Relaxed structures: F-43m ZnSe(100) on I-42d CuBS2(110)

6 cells of ZnSe(100) on 3 of CuBS2(110), with [010] along [1-11]; the film is strained by +4.7% and −5.0% in the plane and +0.3% along its normal. The learned potential PET-MAD placed the film on the substrate, for up to three pairs of terminations. DFT then relaxed up to 6 Å on each side of the interface, with the rest of the substrate held and the rest of the film rigid, and the same atoms of each slab alone.

The interface (33 B, 33 Cu, 66 S, 42 Se and 42 Zn atoms), relaxed in r2SCAN+rVV10:
216
Lattice="5.7163 0 0 1.5532 16.636 0 0 0 51.84" pbc="T T F"
S 1.771 0.598 6.724
S 6.099 6.143 6.724
S 4.712 11.688 6.724
S 4.419 3.591 7.349
S 3.031 9.137 7.349
S 1.644 14.682 7.349
Cu 2.413 2.559 7.512
Cu 1.025 8.105 7.512
Cu 5.354 13.65 7.512
B 4.748 5.457 7.654
B 3.36 11.002 7.654
B 1.972 16.548 7.654
Cu 2.653 0.029 8.751
S 4.896 0.784 8.75
Cu 1.266 5.575 8.751
S 3.508 6.33 8.75
Cu 5.594 11.12 8.751
S 2.12 11.875 8.75
B 5.05 2.723 8.947
B 3.662 8.269 8.947
B 2.274 13.814 8.947
S 1.162 3.326 9.171
S 5.49 8.872 9.171
S 4.103 14.417 9.171
S 4.027 3.298 10.522
S 2.639 8.843 10.522
S 6.968 14.388 10.522
B 2.168 2.778 10.72
Cu 4.332 5.52 10.723
B 0.781 8.323 10.72
Cu 2.944 11.065 10.723
B 5.109 13.868 10.72
Cu 1.556 16.61 10.723
S 2.088 0.84 10.874
S 0.7 6.385 10.874
S 5.029 11.931 10.874
S 1.391 3.612 12.282
S 5.719 9.158 12.282
S 4.332 14.703 12.282
B 2.858 0 12.468
Cu 5.022 2.773 12.468
B 1.47 5.545 12.468
Cu 3.635 8.318 12.468
B 5.799 11.091 12.468
Cu 2.247 13.863 12.468
S 4.714 0.547 12.654
S 3.326 6.092 12.654
S 1.939 11.637 12.654
S 1.856 0.547 14.041
S 6.184 6.092 14.041
S 4.797 11.637 14.041
B 0 0 14.227
Cu 2.164 2.773 14.227
B 4.329 5.545 14.227
Cu 0.777 8.318 14.227
B 2.941 11.091 14.227
Cu 5.105 13.863 14.227
S 4.249 3.612 14.413
S 2.861 9.158 14.413
S 1.474 14.703 14.413
S 4.943 0.84 15.8
S 3.555 6.385 15.8
S 2.167 11.93 15.8
Cu 2.858 0 15.986
B 5.022 2.773 15.986
Cu 1.47 5.545 15.986
B 3.635 8.318 15.986
Cu 5.799 11.091 15.986
B 2.247 13.863 15.986
S 1.162 3.319 16.172
S 5.491 8.865 16.172
S 4.103 14.41 16.172
S 4.02 3.319 17.558
S 2.632 8.865 17.558
S 6.961 14.41 17.558
Cu 0 0 17.744
B 2.164 2.773 17.744
Cu 4.329 5.545 17.744
B 0.777 8.318 17.744
Cu 2.941 11.091 17.744
B 5.105 13.863 17.744
S 2.085 0.84 17.93
S 0.697 6.385 17.93
S 5.026 11.93 17.93
S 1.391 3.612 19.317
S 5.719 9.158 19.317
S 4.332 14.703 19.317
B 2.858 0 19.503
Cu 5.022 2.773 19.503
B 1.47 5.545 19.503
Cu 3.635 8.318 19.503
B 5.799 11.091 19.503
Cu 2.247 13.863 19.503
S 4.714 0.547 19.689
S 3.326 6.092 19.689
S 1.939 11.637 19.689
S 1.846 0.544 21.095
S 6.196 6.089 21.091
S 4.798 11.624 21.094
Cu 5.111 13.858 21.248
B 7.256 16.622 21.246
Cu 2.153 2.779 21.263
B 4.324 5.546 21.277
Cu 0.809 8.32 21.25
B 2.939 11.062 21.253
S 4.236 3.616 21.432
S 1.475 14.693 21.426
S 2.892 9.126 21.459
S 4.905 0.858 22.781
S 2.174 11.912 22.807
S 3.662 6.336 22.898
B 5.021 2.794 23.003
B 3.719 8.256 23.022
B 2.287 13.854 22.991
Cu 2.792 0.149 23.206
S 1.136 3.429 23.195
Cu 1.475 5.757 23.16
S 5.541 8.921 23.226
Cu 5.734 11.262 23.195
S 4.116 14.48 23.194
B 2.274 2.402 24.239
B 5.287 13.459 24.235
B 0.984 7.898 24.265
Cu 3.178 10.892 24.525
Cu 1.577 16.425 24.533
S 3.996 3.118 24.604
S 2.698 8.681 24.628
S 6.997 14.227 24.578
S 1.843 0.893 25.107
S 0.669 6.373 25.171
S 4.974 11.991 25.196
Cu 4.483 5.125 25.551
Zn 2.385 6.882 26.904
Zn 2.215 1.376 27.51
Se 4.002 5.485 27.849
Se 0.678 2.999 27.916
Zn 3.2 12.409 27.857
Se 1.255 8.564 28.01
Se 1.737 14.071 28.065
Se 5.276 16.423 28.055
Se 4.69 10.789 28.186
Zn 2.358 4.141 29.301
Zn 5.564 7.016 29.273
Zn 5.061 1.417 29.364
Zn 6.08 12.466 29.442
Zn 3.499 15.276 29.41
Zn 2.928 9.606 29.47
Se 3.724 2.822 30.828
Se 1.107 5.569 30.804
Se 0.654 0.058 30.893
Se 4.249 8.225 30.92
Se 1.666 11.077 30.936
Se 4.768 13.865 30.921
Zn 2.215 1.426 32.198
Zn 5.303 4.177 32.177
Zn 2.649 6.889 32.202
Zn 5.785 9.683 32.199
Zn 3.214 12.478 32.216
Zn 6.356 15.277 32.191
Se 3.476 0.003 33.7
Se 0.877 2.776 33.7
Se 3.994 5.548 33.7
Se 1.395 8.321 33.7
Se 4.512 11.094 33.7
Se 1.913 13.866 33.7
Zn 5.034 1.389 35.03
Zn 2.435 4.162 35.03
Zn 5.552 6.935 35.03
Zn 2.952 9.707 35.03
Zn 6.069 12.48 35.03
Zn 3.47 15.253 35.03
Se 0.618 0.003 36.531
Se 3.735 2.776 36.531
Se 1.136 5.548 36.531
Se 4.253 8.321 36.531
Se 1.654 11.094 36.531
Se 4.771 13.866 36.531
Zn 2.176 1.389 37.861
Zn 5.293 4.162 37.861
Zn 2.693 6.935 37.861
Zn 5.81 9.707 37.861
Zn 3.211 12.48 37.861
Zn 6.328 15.253 37.861
Se 3.476 0.003 39.362
Se 0.877 2.776 39.362
Se 3.994 5.548 39.362
Se 1.395 8.321 39.362
Se 4.512 11.094 39.362
Se 1.913 13.866 39.362
Zn 5.034 1.389 40.692
Zn 2.435 4.162 40.692
Zn 5.552 6.935 40.692
Zn 2.952 9.707 40.692
Zn 6.069 12.48 40.692
Zn 3.47 15.253 40.692
Se 3.731 2.781 42.194
Se 1.137 5.541 42.195
Se 4.249 8.327 42.194
Se 1.654 11.086 42.195
Se 4.767 13.872 42.194
Se 2.172 16.631 42.195
Zn 2.175 1.389 43.534
Zn 5.29 4.161 43.547
Zn 2.693 6.935 43.534
Zn 5.808 9.706 43.547
Zn 3.211 12.48 43.534
Zn 6.325 15.252 43.547
Se 3.595 0.12 45.081
Se 0.754 2.656 45.08
Zn 2.433 4.162 45.147
Se 4.113 5.665 45.081
Se 1.272 8.202 45.08
Zn 2.951 9.707 45.147
Se 4.631 11.211 45.081
Se 1.789 13.747 45.08
Zn 3.469 15.252 45.147

The strained slab of F-43m ZnSe(100) alone (42 Se and 42 Zn atoms), relaxed in r2SCAN+rVV10:
84
Lattice="5.7163 0 0 1.5532 16.636 0 0 0 30.72" pbc="T T F"
Zn 2.194 1.386 6.697
Zn 2.712 6.932 6.698
Zn 3.23 12.477 6.696
Se 0.695 3.004 6.854
Se 4.213 5.312 6.853
Se 1.212 8.55 6.854
Se 4.73 10.857 6.853
Se 1.73 14.095 6.855
Se 5.248 16.403 6.853
Zn 5.055 1.383 8.231
Zn 2.455 4.156 8.246
Zn 5.573 6.928 8.231
Zn 2.973 9.701 8.246
Zn 6.09 12.473 8.231
Zn 3.491 15.246 8.246
Se 0.649 0.012 9.758
Se 3.741 2.75 9.757
Se 1.167 5.558 9.758
Se 4.258 8.295 9.757
Se 1.685 11.103 9.758
Se 4.776 13.841 9.757
Zn 2.196 1.379 11.086
Zn 5.313 4.152 11.067
Zn 2.714 6.925 11.086
Zn 5.831 9.697 11.067
Zn 3.232 12.47 11.086
Zn 6.348 15.242 11.067
Se 0.892 2.762 12.577
Se 4.009 5.535 12.577
Se 1.41 8.308 12.577
Se 4.527 11.08 12.577
Se 1.928 13.853 12.577
Se 5.045 16.626 12.577
Zn 5.049 1.376 13.907
Zn 2.45 4.149 13.907
Zn 5.566 6.921 13.907
Zn 2.967 9.694 13.907
Zn 6.084 12.467 13.907
Zn 3.485 15.239 13.907
Se 3.75 2.762 15.408
Se 1.151 5.535 15.408
Se 4.268 8.308 15.408
Se 1.669 11.08 15.408
Se 4.786 13.853 15.408
Se 2.187 16.626 15.408
Zn 2.191 1.376 16.738
Zn 5.308 4.149 16.738
Zn 2.708 6.921 16.738
Zn 5.825 9.694 16.738
Zn 3.226 12.467 16.738
Zn 6.343 15.239 16.738
Se 0.892 2.762 18.239
Se 4.009 5.535 18.239
Se 1.41 8.308 18.239
Se 4.527 11.08 18.239
Se 1.928 13.853 18.239
Se 5.045 16.626 18.239
Zn 5.049 1.376 19.569
Zn 2.45 4.149 19.569
Zn 5.566 6.921 19.569
Zn 2.967 9.694 19.569
Zn 6.084 12.467 19.569
Zn 3.485 15.239 19.569
Se 3.746 2.768 21.071
Se 1.152 5.527 21.072
Se 4.264 8.313 21.071
Se 1.669 11.073 21.072
Se 4.782 13.859 21.071
Se 2.187 16.618 21.072
Zn 2.19 1.376 22.411
Zn 5.305 4.148 22.424
Zn 2.708 6.921 22.411
Zn 5.823 9.693 22.424
Zn 3.226 12.467 22.411
Zn 6.341 15.239 22.424
Se 3.611 0.107 23.958
Se 0.769 2.643 23.957
Zn 2.448 4.148 24.024
Se 4.128 5.652 23.958
Se 1.287 8.188 23.957
Zn 2.966 9.694 24.024
Se 4.646 11.197 23.958
Se 1.804 13.734 23.957
Zn 3.484 15.239 24.024

The interface (33 B, 33 Cu, 66 S, 42 Se and 42 Zn atoms), relaxed in r2SCAN+rVV10:
216
Lattice="5.7163 0 0 1.5532 16.636 0 0 0 56" pbc="T T F"
S 1.771 0.598 7.611
S 6.099 6.143 7.611
S 4.712 11.688 7.611
S 4.419 3.591 8.236
S 3.031 9.137 8.236
S 1.644 14.682 8.236
Cu 2.413 2.559 8.399
Cu 1.025 8.105 8.399
Cu 5.354 13.65 8.399
B 4.748 5.457 8.541
B 3.36 11.002 8.541
B 1.972 16.548 8.541
Cu 2.653 0.029 9.638
S 4.896 0.784 9.637
Cu 1.266 5.575 9.638
S 3.508 6.33 9.637
Cu 5.594 11.12 9.638
S 2.12 11.875 9.637
B 5.05 2.723 9.834
B 3.662 8.269 9.834
B 2.274 13.814 9.834
S 1.162 3.326 10.057
S 5.49 8.872 10.057
S 4.103 14.417 10.057
S 4.027 3.298 11.409
S 2.639 8.843 11.409
S 6.968 14.388 11.409
B 2.168 2.778 11.607
Cu 4.332 5.52 11.61
B 0.781 8.323 11.607
Cu 2.944 11.065 11.61
B 5.109 13.868 11.607
Cu 1.556 16.61 11.61
S 2.088 0.84 11.761
S 0.7 6.385 11.761
S 5.029 11.931 11.761
S 1.391 3.612 13.169
S 5.719 9.158 13.169
S 4.332 14.703 13.169
B 2.858 0 13.355
Cu 5.022 2.773 13.355
B 1.47 5.545 13.355
Cu 3.635 8.318 13.355
B 5.799 11.091 13.355
Cu 2.247 13.863 13.355
S 4.714 0.547 13.541
S 3.326 6.092 13.541
S 1.939 11.637 13.541
S 1.856 0.547 14.928
S 6.184 6.092 14.928
S 4.797 11.637 14.928
B 0 0 15.114
Cu 2.164 2.773 15.114
B 4.329 5.545 15.114
Cu 0.777 8.318 15.114
B 2.941 11.091 15.114
Cu 5.105 13.863 15.114
S 4.249 3.612 15.3
S 2.861 9.158 15.3
S 1.474 14.703 15.3
S 4.943 0.84 16.687
S 3.555 6.385 16.687
S 2.167 11.93 16.687
Cu 2.858 0 16.872
B 5.022 2.773 16.872
Cu 1.47 5.545 16.872
B 3.635 8.318 16.872
Cu 5.799 11.091 16.872
B 2.247 13.863 16.872
S 1.162 3.319 17.058
S 5.491 8.865 17.058
S 4.103 14.41 17.058
S 4.02 3.319 18.445
S 2.632 8.865 18.445
S 6.961 14.41 18.445
Cu 0 0 18.631
B 2.164 2.773 18.631
Cu 4.329 5.545 18.631
B 0.777 8.318 18.631
Cu 2.941 11.091 18.631
B 5.105 13.863 18.631
S 2.085 0.84 18.817
S 0.697 6.385 18.817
S 5.026 11.93 18.817
S 1.391 3.612 20.204
S 5.719 9.158 20.204
S 4.332 14.703 20.204
B 2.858 0 20.39
Cu 5.022 2.773 20.39
B 1.47 5.545 20.39
Cu 3.635 8.318 20.39
B 5.799 11.091 20.39
Cu 2.247 13.863 20.39
S 4.714 0.547 20.576
S 3.326 6.092 20.576
S 1.939 11.637 20.576
S 1.857 0.545 21.991
S 6.189 6.083 21.991
S 4.796 11.63 21.992
Cu 2.175 2.779 22.147
B 4.324 5.527 22.141
Cu 0.799 8.315 22.133
B 2.932 11.073 22.136
Cu 5.112 13.861 22.134
B 7.261 16.628 22.155
S 4.262 3.597 22.334
S 2.881 9.147 22.32
S 1.475 14.7 22.314
S 4.958 0.827 23.738
S 3.562 6.387 23.698
S 2.146 11.926 23.684
B 5.072 2.762 23.916
B 3.707 8.323 23.886
B 2.284 13.86 23.873
Cu 2.781 0.203 24.136
S 1.191 3.4 24.11
S 5.542 8.971 24.083
S 4.116 14.498 24.074
Cu 1.394 5.745 24.151
Cu 5.691 11.311 24.194
B 2.349 2.383 25.181
B 0.986 7.975 25.165
B 5.263 13.486 25.153
Cu 4.599 5.381 25.395
Cu 3.161 10.935 25.398
S 4.066 3.17 25.505
S 2.726 8.723 25.481
S 7.002 14.221 25.458
Cu 1.664 16.465 25.611
S 2.002 0.916 26.134
S 0.626 6.528 26.143
S 4.873 12.077 26.185
Se 0.527 3.917 28.246
Se 0.94 9.772 28.162
Se 6.621 16.269 28.231
Zn 5.931 14.657 29.737
Zn 0.95 0.105 29.834
Zn 1.372 5.359 29.813
Zn 1.949 10.99 29.806
Zn 4.817 3.268 29.914
Zn 5.358 8.952 29.854
Se 6.774 12.832 31.104
Se 3.165 4.449 31.218
Se 6.256 7.153 31.211
Se 3.671 10.011 31.211
Se 4.134 15.537 31.159
Se 5.754 1.663 31.447
Zn 2.126 8.561 32.535
Zn 5.213 11.448 32.523
Zn 2.631 14.14 32.53
Zn 4.11 0.259 32.591
Zn 1.654 3.079 32.619
Zn 4.679 5.837 32.578
Se 6.521 10.005 34.001
Se 2.891 1.664 34.114
Se 6.006 4.462 34.077
Se 3.4 7.224 34.079
Se 3.916 12.776 34.057
Se 7.03 15.508 34.052
Zn 1.326 0.288 35.382
Zn 4.443 3.061 35.382
Zn 1.844 5.834 35.382
Zn 4.961 8.607 35.382
Zn 2.361 11.379 35.382
Zn 5.478 14.152 35.382
Se 5.744 1.675 36.883
Se 3.144 4.447 36.883
Se 6.262 7.22 36.883
Se 3.662 9.993 36.883
Se 6.779 12.765 36.883
Se 4.18 15.538 36.883
Zn 4.184 0.288 38.213
Zn 1.585 3.061 38.213
Zn 4.702 5.834 38.213
Zn 2.103 8.607 38.213
Zn 5.22 11.379 38.213
Zn 2.62 14.152 38.213
Se 2.886 1.675 39.714
Se 6.003 4.447 39.714
Se 3.403 7.22 39.714
Se 6.52 9.993 39.714
Se 3.921 12.765 39.714
Se 7.038 15.538 39.714
Zn 1.326 0.288 41.044
Zn 4.443 3.061 41.044
Zn 1.844 5.834 41.044
Zn 4.961 8.607 41.044
Zn 2.361 11.379 41.044
Zn 5.478 14.152 41.044
Se 5.744 1.675 42.544
Se 3.144 4.447 42.544
Se 6.262 7.22 42.544
Se 3.662 9.993 42.544
Se 6.779 12.765 42.544
Se 4.18 15.538 42.544
Zn 4.17 0.282 43.865
Zn 1.599 3.07 43.863
Zn 4.688 5.827 43.865
Zn 2.117 8.615 43.863
Zn 5.206 11.372 43.865
Zn 2.635 14.161 43.863
Se 2.884 1.677 45.39
Se 6.005 4.449 45.368
Se 3.402 7.222 45.39
Se 6.523 9.994 45.368
Se 3.919 12.767 45.39
Se 7.041 15.539 45.368
Zn 1.041 0.607 46.63
Zn 4.737 2.749 46.628
Zn 1.559 6.152 46.63
Zn 5.255 8.294 46.628
Zn 2.077 11.698 46.63
Zn 5.772 13.84 46.628
Se 5.734 1.664 48.383
Se 6.252 7.21 48.383
Se 6.769 12.755 48.383

The strained slab of F-43m ZnSe(100) alone (42 Se and 42 Zn atoms), relaxed in r2SCAN+rVV10:
84
Lattice="5.7163 0 0 1.5532 16.636 0 0 0 33.6" pbc="T T F"
Se 6.011 4.477 6.668
Se 6.528 10.02 6.667
Se 7.044 15.567 6.668
Zn 4.879 3.457 8.372
Zn 1.443 5.472 8.376
Zn 5.397 9 8.372
Zn 1.96 11.016 8.375
Zn 5.915 14.545 8.373
Zn 2.478 16.562 8.376
Se 5.755 1.692 9.78
Se 3.158 4.459 9.757
Se 6.274 7.235 9.781
Se 3.676 10.004 9.756
Se 6.791 12.78 9.78
Se 4.193 15.55 9.756
Zn 4.17 0.328 11.114
Zn 1.626 3.047 11.114
Zn 4.687 5.872 11.114
Zn 2.145 8.592 11.114
Zn 5.205 11.417 11.114
Zn 2.663 14.137 11.113
Se 2.895 1.686 12.634
Se 6.012 4.459 12.589
Se 3.413 7.23 12.635
Se 6.531 10.004 12.589
Se 3.931 12.775 12.635
Se 7.05 15.548 12.589
Zn 1.337 0.297 13.932
Zn 4.454 3.07 13.932
Zn 1.855 5.843 13.932
Zn 4.972 8.616 13.932
Zn 2.372 11.388 13.932
Zn 5.49 14.161 13.932
Se 5.755 1.684 15.433
Se 3.156 4.457 15.433
Se 6.273 7.229 15.433
Se 3.673 10.002 15.433
Se 6.79 12.774 15.433
Se 4.191 15.547 15.433
Zn 4.195 0.297 16.763
Zn 1.596 3.07 16.763
Zn 4.713 5.843 16.763
Zn 2.114 8.616 16.763
Zn 5.231 11.388 16.763
Zn 2.631 14.161 16.763
Se 2.897 1.684 18.264
Se 6.014 4.457 18.264
Se 3.414 7.229 18.264
Se 6.531 10.002 18.264
Se 3.932 12.774 18.264
Se 7.049 15.547 18.264
Zn 1.337 0.297 19.594
Zn 4.454 3.07 19.594
Zn 1.855 5.843 19.594
Zn 4.972 8.616 19.594
Zn 2.372 11.388 19.594
Zn 5.49 14.161 19.594
Se 5.755 1.684 21.094
Se 3.156 4.457 21.094
Se 6.273 7.229 21.094
Se 3.673 10.002 21.094
Se 6.79 12.774 21.094
Se 4.191 15.547 21.094
Zn 4.181 0.291 22.415
Zn 1.61 3.079 22.413
Zn 4.699 5.836 22.415
Zn 2.128 8.624 22.413
Zn 5.217 11.381 22.415
Zn 2.646 14.17 22.413
Se 2.895 1.686 23.94
Se 6.016 4.457 23.918
Se 3.413 7.231 23.94
Se 6.534 10.003 23.918
Se 3.931 12.776 23.94
Se 7.052 15.548 23.918
Zn 1.052 0.616 25.18
Zn 4.748 2.758 25.178
Zn 1.57 6.162 25.18
Zn 5.266 8.303 25.178
Zn 2.088 11.707 25.18
Zn 5.784 13.849 25.178
Se 5.745 1.673 26.933
Se 6.263 7.219 26.933
Se 6.781 12.764 26.933
